Relaxed structures from a DFT study of an N vacancy near the interface of Al2O3 on Al0.25Ga0.75N(0001)

They can include metastable forms and reference structures, such as a clean host or a free molecule. Learned potentials proposed many of the starting structures, and made any amorphous part.

A periodic cell (Al142Ga112H8N149O158, charge -1), relaxed in HSE06:
569
Lattice="11.037 11.47 0 -11.92 11.47 0 -0.3357 -0.4538 23.5157" pbc="T T T"
N -8.431 12.362 0.007
N 3.048 12.365 0.019
N -6.34 14.65 0.024
N 2.529 4.013 0.102
N -0.538 4.801 0.099
N -3.641 5.501 0.075
N 0.798 10.105 0.063
N 5.134 14.658 0.051
N 2.086 15.475 0.126
N -0.971 16.27 0.123
N -4.078 16.971 0.068
N 0.358 21.57 0.068
N 0.354 1.691 0.192
N 4.713 6.307 0.185
N -4.564 8.601 0.194
N 6.921 8.606 0.186
N -0.087 13.161 0.209
N -3.198 13.872 0.158
N 8.282 13.876 0.158
N 4.264 17.767 0.214
N 1.734 7.103 0.259
N -1.443 7.852 0.327
N -7.536 9.337 0.261
N 3.947 9.343 0.25
N -2.37 10.929 0.335
N 9.115 10.932 0.332
N -5.39 11.64 0.324
N 6.095 11.645 0.326
N 1.291 18.559 0.289
N -1.881 19.321 0.329
Al -6.754 12.936 0.73
Al 4.731 12.937 0.735
Ga -9.74 13.66 0.712
Ga 1.739 13.656 0.731
Ga -4.575 15.194 0.69
Ga 6.908 15.195 0.698
Ga -7.591 15.947 0.737
Ga -0.999 3.013 0.755
Ga 1.212 5.276 0.77
Ga -1.909 6.006 0.809
Ga -4.944 6.771 0.79
Al 3.486 7.584 0.836
Ga 0.351 8.364 0.85
Ga -8.916 10.638 0.769
Ga 2.563 10.633 0.761
Ga -0.528 11.349 0.814
Ga -1.449 14.482 0.761
Ga 3.877 15.941 0.777
Ga 0.778 16.732 0.813
Ga -2.351 17.478 0.814
Ga -5.382 18.244 0.775
Ga -0.962 22.824 0.817
Ga -2.817 9.1 0.906
Ga 8.667 9.104 0.904
Al -5.82 9.845 0.873
Al 5.665 9.847 0.863
Al -3.646 12.194 0.892
Al 7.844 12.199 0.892
Al 3.041 19.053 0.858
Ga -0.088 19.833 0.861
N -0.957 2.978 2.706
N 4.341 4.512 2.679
N 1.216 5.339 2.709
N -4.962 6.806 2.744
N 6.527 6.814 2.727
N 3.395 7.575 2.72
N 5.659 9.903 2.748
N -8.934 10.688 2.726
N 2.545 10.68 2.721
N -6.762 12.875 2.67
N 4.727 12.873 2.679
N 1.707 13.647 2.706
N -9.765 13.665 2.672
N -1.412 14.447 2.712
N -4.527 15.203 2.686
N 6.96 15.2 2.698
N 3.872 15.967 2.736
N 2.951 19.041 2.743
N -1.874 6.022 2.763
N 0.383 8.326 2.787
N -2.764 9.098 2.821
N 8.727 9.104 2.818
N -5.828 9.902 2.757
N -0.542 11.382 2.756
N 10.953 11.389 2.756
N -3.694 12.16 2.77
N 7.803 12.165 2.769
N 0.794 16.779 2.765
N -2.312 17.491 2.767
N -0.052 19.786 2.799
Ga 2.555 4.023 3.262
Ga 4.753 6.297 3.337
Ga 3.865 9.377 3.344
Al 6.064 11.663 3.343
Al 2.999 12.41 3.34
Ga -6.292 14.67 3.317
Ga 5.2 14.671 3.328
Ga 0.39 1.719 3.378
Ga -0.527 4.755 3.374
Ga -3.65 5.51 3.364
Al 1.676 7.062 3.359
Ga -1.416 7.814 3.383
Ga -4.537 8.589 3.414
Ga 6.954 8.59 3.405
Ga -7.623 9.383 3.36
Ga 0.801 10.129 3.398
Ga -2.329 10.898 3.401
Ga 9.172 10.903 3.401
Al -5.44 11.668 3.356
Al -8.497 12.431 3.359
Ga -0.084 13.176 3.359
Ga -3.196 13.952 3.36
Ga 8.309 13.955 3.37
Ga 2.105 15.453 3.352
Ga -0.976 16.224 3.386
Ga -4.095 16.979 3.357
Ga 4.305 17.763 3.361
Al 1.235 18.523 3.383
Ga -1.854 19.284 3.389
Ga 0.365 21.599 3.408
N 2.576 4.122 5.15
N 6.087 11.658 5.244
N 0.357 1.74 5.325
N -2.668 2.483 5.334
N -0.548 4.711 5.336
N -3.667 5.548 5.317
N -6.688 6.319 5.318
N 4.809 6.352 5.29
N 1.657 7.078 5.255
N -1.451 7.845 5.334
N -7.653 9.398 5.305
N 3.84 9.405 5.294
N -10.658 10.126 5.347
N 0.817 10.146 5.343
N -5.43 11.666 5.259
N -8.554 12.403 5.263
N 2.963 12.376 5.257
N -0.135 13.199 5.316
N -3.148 13.949 5.318
N -6.286 14.686 5.273
N 5.212 14.689 5.287
N 2.103 15.449 5.303
N -0.996 16.178 5.345
N -4.114 17.016 5.31
N 1.22 18.507 5.281
N -1.887 19.308 5.338
N -4.502 8.569 5.364
N 6.995 8.576 5.354
N -2.322 10.847 5.353
N 9.184 10.848 5.351
Ga 4.321 4.538 5.849
Ga -4.046 3.733 5.924
Ga 1.233 5.281 5.909
Ga -1.868 6.025 5.92
Al -4.95 6.809 5.915
Al 6.534 6.819 5.904
Ga -8.055 7.594 5.924
Ga 3.427 7.595 5.899
Ga 0.341 8.344 5.932
Al -2.755 9.089 5.933
Al 8.741 9.094 5.933
Ga -5.865 9.88 5.924
Ga 5.634 9.876 5.911
Al 2.547 10.641 5.922
Al -8.942 10.665 5.941
Ga -3.664 12.156 5.933
Ga 7.858 12.156 5.93
Ga -6.811 12.912 5.94
Ga 4.738 12.903 5.902
Ga 1.651 13.666 5.947
Al -1.428 14.43 5.949
Ga -4.525 15.203 5.918
Ga 3.882 15.979 5.895
Ga -2.322 17.496 5.923
Ga -0.096 19.804 5.946
Ga -0.067 -0.054 5.966
Al -0.922 2.949 5.973
Ga -0.545 11.398 5.963
Ga 0.778 16.726 5.954
Ga 2.143 2.4 6.064
N 4.288 4.522 7.795
N -4.942 6.8 7.803
N 6.532 6.808 7.793
N -2.732 9.094 7.83
N 8.743 9.082 7.829
N -8.927 10.549 7.829
N 2.561 10.611 7.823
N 3.837 15.953 7.836
N -0.078 -0.104 7.922
N -0.888 2.849 7.899
N -4.011 3.686 7.877
N 1.243 5.257 7.892
N -1.852 5.997 7.862
N -8.046 7.602 7.877
N 3.43 7.632 7.855
N 0.342 8.326 7.882
N -5.906 9.87 7.871
N 5.583 9.878 7.86
N -0.517 11.421 7.921
N -3.679 12.173 7.891
N 7.848 12.17 7.891
N -6.896 12.907 7.895
N 4.721 12.913 7.854
N 1.611 13.693 7.925
N -1.436 14.368 7.86
N -4.509 15.156 7.871
N 0.807 16.682 7.93
N -2.315 17.466 7.865
N -0.105 19.757 7.894
Al 2.56 3.93 8.289
Ga -6.717 6.289 8.416
Ga 4.752 6.303 8.399
Ga -4.526 8.62 8.44
Ga 6.955 8.611 8.436
Ga -6.339 14.68 8.431
Ga 5.204 14.698 8.438
Al -2.683 2.431 8.468
Ga -0.55 4.697 8.495
Ga -3.628 5.516 8.467
Ga 1.679 7.059 8.493
Ga -1.421 7.786 8.498
Al -7.634 9.369 8.479
Al 3.853 9.38 8.461
Ga -10.671 10.067 8.548
Ga 0.8 10.099 8.531
Ga -2.31 10.888 8.496
Ga 9.185 10.865 8.503
Ga -5.498 11.677 8.507
Ga 6.064 11.661 8.501
Ga 2.954 12.391 8.507
Al -0.121 13.157 8.541
Al -3.194 13.912 8.457
Al 2.133 15.432 8.479
Ga -1.021 16.179 8.504
Ga -4.097 16.978 8.461
Ga 1.236 18.51 8.51
Ga -1.872 19.247 8.506
Ga -8.815 12.382 8.62
Al 0.43 1.553 8.66
N 2.627 3.919 10.28
N -6.705 6.262 10.337
N 4.754 6.262 10.322
N -3.15 13.936 10.341
N -2.704 2.458 10.351
N -3.664 5.528 10.418
N -1.417 7.752 10.447
N -4.541 8.688 10.377
N 6.927 8.681 10.372
N -7.627 9.387 10.381
N 3.849 9.405 10.362
N -2.265 10.876 10.444
N -6.327 14.719 10.374
N 5.166 14.73 10.376
N 2.211 15.439 10.392
N -4.119 16.995 10.413
N -0.605 4.683 10.47
N 1.692 7.011 10.469
N -10.634 10.018 10.527
N 0.85 10.037 10.499
N 9.205 10.859 10.454
N -5.454 11.663 10.471
N 6.018 11.665 10.464
N 2.926 12.354 10.479
N -0.141 13.146 10.495
N -1.049 16.158 10.477
N 1.251 18.479 10.488
N -1.867 19.211 10.456
N 0.261 1.64 10.595
N -8.521 12.301 10.62
Ga 1.245 5.162 10.845
Ga -4.07 3.706 10.915
Al 4.353 4.531 10.94
Ga -4.532 15.175 10.909
Ga 0.789 16.655 10.892
Ga 2.083 2.178 11.048
Ga 6.488 6.847 10.952
Ga -4.971 6.857 10.957
Ga -7.982 7.576 10.973
Ga 3.49 7.583 10.962
Ga -2.732 9.099 10.993
Ga 8.736 9.086 11
Al -5.89 9.898 10.99
Al 5.589 9.895 10.982
Ga -3.643 12.15 11.048
Ga 4.684 12.974 11.023
Al -1.471 14.394 11.039
Al 3.944 16.019 10.984
Al -1.031 2.923 11.061
Ga 0.342 8.241 11.131
Al 2.552 10.593 11.107
Ga 7.842 12.144 11.058
Ga -6.793 12.961 11.052
Ga 1.641 13.69 11.061
Ga -0.108 19.704 11.149
Ga -1.932 5.999 11.163
Al -8.926 10.557 11.164
Ga -11.993 11.252 11.221
Ga -0.504 11.278 11.176
Ga -2.393 17.466 11.168
H -3.592 12.194 12.589
H 7.867 12.177 12.599
O 1.165 4.987 12.691
O -4.872 7.334 12.725
O 6.593 7.328 12.719
O -6.148 9.891 12.734
O 5.33 9.889 12.724
O -7.216 16.213 12.719
O 0.712 16.442 12.725
O -7.596 7.46 12.778
O 3.872 7.466 12.768
O -2.404 8.952 12.818
O 4.301 13.484 12.845
O -4.584 14.848 12.751
O 6.897 14.833 12.752
O 4.296 16.217 12.752
O -2.858 20.412 12.826
O -1.08 2.993 12.886
O 2.595 10.785 12.907
O -7.156 13.488 12.882
O -1.516 14.437 12.868
O 1.892 2.445 12.992
O -2.467 6.107 13.004
O 0.24 7.873 13.038
O -8.905 10.71 12.969
O -0.238 10.724 12.986
O 1.438 13.882 12.989
O -2.919 17.571 13.009
O -0.694 22.165 13.02
O -0.21 19.323 13.054
Al -3.313 7.639 13.552
Al 5.255 14.845 13.624
Al -6.228 14.862 13.623
Al -3.771 19.1 13.552
Al 0.527 3.557 13.654
Al -6.151 8.276 13.694
Al 5.315 8.272 13.686
Al -3.167 14.316 13.746
Al 0.072 15.01 13.663
Al -2.719 2.848 13.756
Al 3.985 6.015 13.784
Al 0.841 6.364 13.758
Al -7.31 10.71 13.848
Al 4.17 10.719 13.828
Al 3.557 17.493 13.802
Al 0.397 17.826 13.787
Al -0.898 9.19 13.935
Al -8.586 13.638 13.986
Al 2.889 13.622 13.981
Al -1.352 20.637 13.957
Al -10.335 11.121 14.206
Al 1.14 11.152 14.185
O -0.355 5.359 14.591
O 2.404 6.162 14.642
O -3.229 12.747 14.624
O 8.256 12.743 14.625
O -0.809 16.825 14.605
O 1.972 17.625 14.653
Al -2.138 5.702 14.79
O 6.963 8.544 14.75
O -4.504 8.55 14.752
O -6.367 11.844 14.829
O 5.105 11.86 14.811
O -7.767 15.024 14.849
O 3.714 14.987 14.847
Al -2.587 17.169 14.795
O -6.366 6.759 14.918
O 5.1 6.757 14.903
O -7.217 9.281 14.88
O 4.246 9.293 14.864
O -1.879 7.597 14.986
O -8.81 12.167 15.005
O 2.66 12.155 14.998
O -2.326 19.066 14.993
O 0.451 0.78 15.074
O -2.449 3.953 15.058
O 0.752 9.648 15.121
O -1.995 10.19 15.109
O 9.476 10.182 15.123
O -0.001 12.266 15.062
O -5.229 14.378 15.086
O 6.259 14.374 15.082
O -2.893 15.418 15.052
O 0.304 21.093 15.144
Al -1.752 11.912 15.258
Al 9.734 11.904 15.258
O 0.837 3.345 15.395
Al -4.874 12.549 15.433
Al 6.608 12.545 15.429
O 0.4 14.816 15.399
O -3.949 5.847 15.536
O -4.397 17.313 15.529
Al -3.463 9.535 15.834
Al 8.004 9.527 15.835
Al -4.962 7.232 16.007
Al 6.504 7.223 16
Al -3.971 4.135 16.182
Al -4.414 15.601 16.184
Al -0.114 4.733 16.32
Al -0.561 16.206 16.329
Al 2.356 6.342 16.411
O -4.194 11.003 16.406
O 7.268 10.997 16.4
Al -7.403 12.218 16.355
Al 4.075 12.217 16.35
Al 1.92 17.806 16.423
Al 0.555 1.922 16.553
Al -7.445 9.018 16.567
Al 4.028 9.021 16.554
Al 0.11 13.395 16.555
Al -7.559 15.333 16.592
Al 3.917 15.32 16.589
O -8.958 8.085 16.742
O 2.511 8.095 16.726
O -1.165 1.281 16.776
O -1.724 5.688 16.817
Al 0.99 9.108 16.769
O -1.607 12.75 16.779
O -2.173 17.156 16.823
Al 0.548 20.558 16.787
O 0.749 6.122 16.88
Al -1.83 7.467 16.904
O 0.306 17.598 16.878
Al -2.281 18.936 16.914
O -3.486 8.171 16.978
O -5.761 12.796 17.036
O 5.715 12.796 17.028
O -3.939 19.633 16.979
O -8.092 13.737 17.141
O 3.383 13.728 17.14
O -6.161 7.936 17.227
O 5.305 7.934 17.217
O -5.982 15.887 17.239
O 5.494 15.878 17.232
O 3.278 5.119 17.292
O -0.669 8.772 17.3
O -7.525 10.652 17.301
O 3.954 10.654 17.294
O 2.833 16.573 17.293
O -1.115 20.234 17.313
O -0.204 3.407 17.551
O -0.646 14.877 17.554
O -2.985 3.701 17.67
O -3.425 15.168 17.67
Al -1.863 2.382 17.947
Al -4.748 11.747 17.927
Al 6.726 11.748 17.922
O -10.411 12.795 18
O 1.067 12.794 17.995
Al -2.304 13.85 17.953
O -9.916 9.796 18.368
O 1.564 9.804 18.359
Al -2.397 5.243 18.557
O -3.428 12.568 18.648
O 8.048 12.569 18.64
Al -2.837 16.71 18.562
Al -8.644 13.707 18.821
Al 2.829 13.706 18.817
O -1.753 7.112 18.859
Al -6.413 7.582 18.95
Al 5.065 7.587 18.944
O -2.199 18.576 18.868
Al -1.2 9.208 18.973
Al -1.64 20.679 18.983
O -5.575 10.702 19.088
O 5.901 10.705 19.085
Al -10.398 11.383 19.101
Al 1.079 11.386 19.099
Al -6.028 16.017 19.062
Al 5.447 16.016 19.052
O 2.107 3.592 19.213
Al 2.924 5.225 19.237
O -2.796 10.014 19.222
O 8.683 10.017 19.216
Al -7.395 10.566 19.214
Al 4.081 10.571 19.21
O -0.634 10.922 19.183
O 1.663 15.059 19.22
Al 2.485 16.687 19.248
O -1.075 22.393 19.188
Al 0.277 3.361 19.331
O 4.649 5.924 19.309
O -7.739 8.728 19.264
O 3.738 8.733 19.258
Al -0.166 14.833 19.338
O 4.206 17.389 19.304
O 1.681 6.567 19.36
O 1.242 18.03 19.365
O -0.927 2.062 19.479
O -0.839 4.84 19.499
Al 1.939 8.37 19.526
O -8.522 11.992 19.467
O 2.954 11.997 19.468
O -1.365 13.53 19.484
O -7.129 14.665 19.535
O 4.344 14.667 19.535
O -1.274 16.31 19.498
Al 1.5 19.833 19.534
O -3.954 5.122 19.575
Al -2.075 11.86 19.57
Al 9.401 11.862 19.565
O -4.387 16.588 19.579
Al -0.187 6.574 19.691
Al -4.372 9.604 19.733
Al 7.107 9.608 19.727
Al -0.629 18.04 19.697
O -4.993 8.017 19.819
O 6.49 8.019 19.807
O 0.113 8.43 19.956
O -0.327 19.893 19.962
O -10.337 11.122 21.017
O 1.14 11.129 21.017
O 0.54 3.53 21.21
O 3.042 5.043 21.164
O -7.5 10.527 21.189
O 3.978 10.535 21.186
O -5.204 13.475 21.217
O 6.262 13.472 21.231
O 0.101 14.999 21.224
O 2.601 16.508 21.179
O 2.043 8.597 21.343
O -2.634 11.997 21.294
O 8.838 12 21.29
O -9.435 8.588 21.351
O -8.521 13.672 21.416
O 2.96 13.674 21.431
Al -6.694 14.324 21.424
Al 4.777 14.33 21.428
O -6.129 16.153 21.416
O 5.343 16.153 21.43
O -2.559 3.767 21.472
Al -3.899 5.048 21.52
O -0.678 6.29 21.451
O -4.249 9.676 21.503
O 7.231 9.679 21.496
Al -8.74 11.845 21.548
O -2.988 15.237 21.483
Al -4.333 16.517 21.519
O -1.116 17.755 21.46
O -3.472 6.845 21.611
O -6.666 7.559 21.606
O 4.817 7.57 21.592
O -1.462 9.2 21.628
Al 0.468 9.525 21.63
Al 2.737 11.848 21.551
O -3.91 18.317 21.608
O -1.904 20.67 21.626
Al 0.03 20.992 21.636
Al 2.236 3.559 21.737
Al -0.899 4.465 21.699
Al -1.332 15.934 21.723
Al 4.465 5.821 21.835
Al -4.864 7.995 21.767
Al 6.619 7.998 21.759
Al -3.593 13.509 21.779
Al 7.879 13.511 21.78
Al 1.794 15.027 21.758
Al -7.816 8.925 21.913
Al 3.665 8.93 21.902
Al 4.019 17.284 21.864
Al -1.86 7.461 22.017
Al -2.738 10.396 22.032
Al 8.742 10.399 22.03
Al -2.298 18.932 22.019
H 0.003 1.211 22.689
H -0.43 12.686 22.706
H 1.372 6.69 22.757
H -5.695 11.164 22.816
H 5.791 11.175 22.818
H 0.925 18.129 22.786
